Relaxed structures: Fm-3m Al(100) on Fd-3m La2Sn2O7(100)

8 cells of Al(100) on 1 of La2Sn2O7(100), with [010] along [011]; the film is strained by −4.9% and −4.9% in the plane and +5.3% along its normal. The learned potential PET-MAD placed the film on the substrate, for up to three pairs of terminations. DFT then relaxed up to 6 Å on each side of the interface, with the rest of the substrate held and the rest of the film rigid, and the same atoms of each slab alone.

The strained slab of Fm-3m Al(100) alone (Al48), relaxed in r2SCAN+rVV10:
48
Lattice="7.5693 0 0 0 7.5693 0 0 0 24" pbc="T T F"
Al 1.011 0.749 6.665
Al 4.797 1.616 6.665
Al 2.471 3.074 6.666
Al 7.123 3.075 6.664
Al 4.796 4.533 6.665
Al 1.012 5.4 6.665
Al 3.338 6.859 6.664
Al 6.256 6.859 6.666
Al 2.901 1.181 8.751
Al 6.686 1.185 8.752
Al 2.902 4.97 8.752
Al 6.686 4.965 8.752
Al 1.01 3.075 8.968
Al 4.791 3.075 8.968
Al 1.007 6.86 8.968
Al 4.795 6.86 8.968
Al 1.008 1.209 10.991
Al 4.793 1.159 10.991
Al 2.925 3.076 10.991
Al 6.66 3.076 10.991
Al 1.008 4.943 10.991
Al 4.793 4.994 10.991
Al 2.875 6.861 10.991
Al 6.71 6.861 10.991
Al 2.899 1.185 13.077
Al 6.683 1.185 13.077
Al 1.006 3.077 13.077
Al 4.791 3.077 13.077
Al 2.899 4.969 13.077
Al 6.683 4.969 13.077
Al 1.006 6.862 13.077
Al 4.791 6.862 13.077
Al 1.006 1.182 15.179
Al 4.79 1.182 15.179
Al 2.898 3.074 15.179
Al 6.683 3.074 15.179
Al 1.006 4.967 15.179
Al 4.79 4.967 15.179
Al 2.898 6.859 15.179
Al 6.683 6.859 15.179
Al 2.9 1.181 17.28
Al 6.684 1.181 17.28
Al 1.007 3.073 17.28
Al 4.792 3.073 17.28
Al 2.9 4.965 17.28
Al 6.684 4.965 17.28
Al 1.007 6.857 17.28
Al 4.792 6.857 17.28

The interface (Al48La14O49Sn14), relaxed in r2SCAN+rVV10:
125
Lattice="7.5693 0 0 0 7.5693 0 0 0 48" pbc="T T F"
O 2.371 5.312 7.459
La 0.355 5.143 8.675
Sn 3.703 5.51 8.844
O 5.357 4.564 9.426
O 4.165 7.289 9.531
O 0.045 7.038 9.703
O 2.5 2.347 10.039
O 2.227 5.332 10.166
O 0.009 3.722 10.532
La 2.046 0.318 10.832
La 5.886 7.566 11.162
Sn 5.741 3.844 11.34
Sn 1.935 3.702 11.369
O 3.889 3.81 12.162
O 6.057 2.164 12.42
O 3.84 0.027 12.451
O 6.036 5.465 12.465
O 1.599 2.163 12.653
O 1.573 5.165 12.734
O 0.005 0 13.065
La 3.709 5.725 13.85
La 3.775 1.84 13.901
Sn 0.015 1.865 13.921
Sn 0.011 5.699 13.915
O 0 3.785 14.755
O 1.554 1.554 15.233
O 6.015 1.554 15.233
O 3.785 3.785 15.233
O 1.554 6.015 15.233
O 6.015 6.015 15.233
O 3.785 0 15.711
Sn 1.892 0 16.572
Sn 5.677 0 16.572
La 1.892 3.785 16.572
La 5.677 3.785 16.572
O 0 0 17.431
O 2.23 1.554 17.91
O 5.339 1.554 17.91
O 0 3.785 17.91
O 2.23 6.015 17.91
O 5.339 6.015 17.91
O 3.785 3.785 18.388
La 0 1.892 19.248
Sn 3.785 1.892 19.248
La 0 5.677 19.248
Sn 3.785 5.677 19.248
O 3.785 0 20.108
O 0 0 20.586
O 2.23 2.23 20.586
O 5.339 2.23 20.586
O 2.23 5.339 20.586
O 5.339 5.339 20.586
O 0 3.785 21.064
La 1.942 0.046 21.913
La 5.628 0.081 21.945
Sn 1.923 3.775 21.897
Sn 5.649 3.764 21.914
O 3.779 3.781 22.758
O 1.588 2.21 23.168
O 6.111 2.231 23.205
O 3.773 0 23.338
O 5.894 5.339 23.284
O 1.643 5.365 23.33
O 7.528 7.518 23.621
Sn 7.524 5.65 24.371
Sn 0.081 1.849 24.504
La 3.786 5.568 24.629
La 3.528 1.794 24.962
O 0.138 3.825 25.205
O 1.496 1.273 25.758
O 6.113 1.62 25.923
O 4.26 3.831 26.07
O 6.649 6.016 26.16
O 4.053 7.295 26.233
La 6.237 3.74 26.996
Sn 5.79 0.017 27.128
O 0.011 2.386 29.049
Al 6.648 0.852 29.652
Al 1.657 2.198 29.798
Al 2.85 4.605 29.94
Al 2.969 7.441 29.91
Al 5.265 5.862 30
Al 0.575 6.088 30.029
Al 4.403 2.308 30.053
Al 6.818 3.673 30.21
Al 4.869 0.18 31.943
Al 0.886 0.416 31.981
Al 1.096 3.951 32.142
Al 4.67 4.153 32.132
Al 2.974 2.065 32.302
Al 6.744 5.878 32.343
Al 2.767 6.064 32.254
Al 6.559 2.201 32.384
Al 6.672 0.232 34.351
Al 2.853 0.278 34.373
Al 4.783 2.128 34.414
Al 0.961 2.174 34.369
Al 2.893 4.028 34.356
Al 6.632 4.076 34.397
Al 1.019 5.919 34.397
Al 4.709 5.968 34.351
Al 0.982 0.262 36.456
Al 4.767 0.262 36.456
Al 2.874 2.154 36.456
Al 6.659 2.154 36.456
Al 0.982 4.046 36.456
Al 4.767 4.046 36.456
Al 2.874 5.939 36.456
Al 6.659 5.939 36.456
Al 2.873 0.259 38.558
Al 6.658 0.259 38.558
Al 0.981 2.151 38.558
Al 4.766 2.151 38.558
Al 2.873 4.043 38.558
Al 6.658 4.043 38.558
Al 0.981 5.936 38.558
Al 4.766 5.936 38.558
Al 0.983 0.258 40.66
Al 4.767 0.258 40.66
Al 2.875 2.15 40.66
Al 6.66 2.15 40.66
Al 0.983 4.042 40.66
Al 4.767 4.042 40.66
Al 2.875 5.934 40.66
Al 6.66 5.934 40.66
